Relaxed surfaces of BaRh3O6 (Cmcm)

Miller indices refer to the conventional cell with roughly a = 9.2 Å, b = 5.3 Å, c = 12.2 Å. A slab's termination, or an adsorbate's site, needn't be the most stable one. Unless it was free, the lattice is the bulk crystal's, which may come from another functional.

A (001) slab (4 Ba, 24 O and 12 Rh atoms), relaxed in r2SCAN:
40
Lattice="5.3248 0 0 0 9.216 0 0 0 27.8551" pbc="T T F"
Ba 1.778 0 8.291
O 3.593 0 9.884
O 0.879 1.56 9.895
O 3.545 3.077 9.95
O 3.545 6.139 9.95
O 0.879 7.656 9.895
O 0.872 4.608 10.003
Rh 0.012 0 10.941
Rh 2.674 1.558 10.926
Rh 5.31 3.083 10.905
Rh 2.66 4.608 10.888
Rh 5.31 6.133 10.905
Rh 2.674 7.658 10.926
O 1.776 0 11.909
O 4.443 1.542 11.919
O 1.776 3.069 11.903
O 4.425 4.608 11.902
O 1.776 6.147 11.903
O 4.443 7.674 11.919
Ba 3.544 0 13.931
Ba 0.881 4.608 13.925
O 1.781 3.066 15.937
O 4.438 4.608 15.947
O 1.781 6.15 15.937
O 1.763 0 15.953
O 4.438 1.539 15.952
O 4.438 7.677 15.952
Rh 0.012 3.05 16.93
Rh 2.674 4.608 16.915
Rh 0.012 6.166 16.93
Rh 5.323 0 16.968
Rh 2.647 1.525 16.951
Rh 2.647 7.691 16.951
O 3.534 0 17.852
O 0.883 1.531 17.906
O 0.883 7.685 17.906
O 3.542 3.048 17.96
O 0.931 4.608 17.972
O 3.542 6.168 17.96
Ba 4.44 4.608 19.565
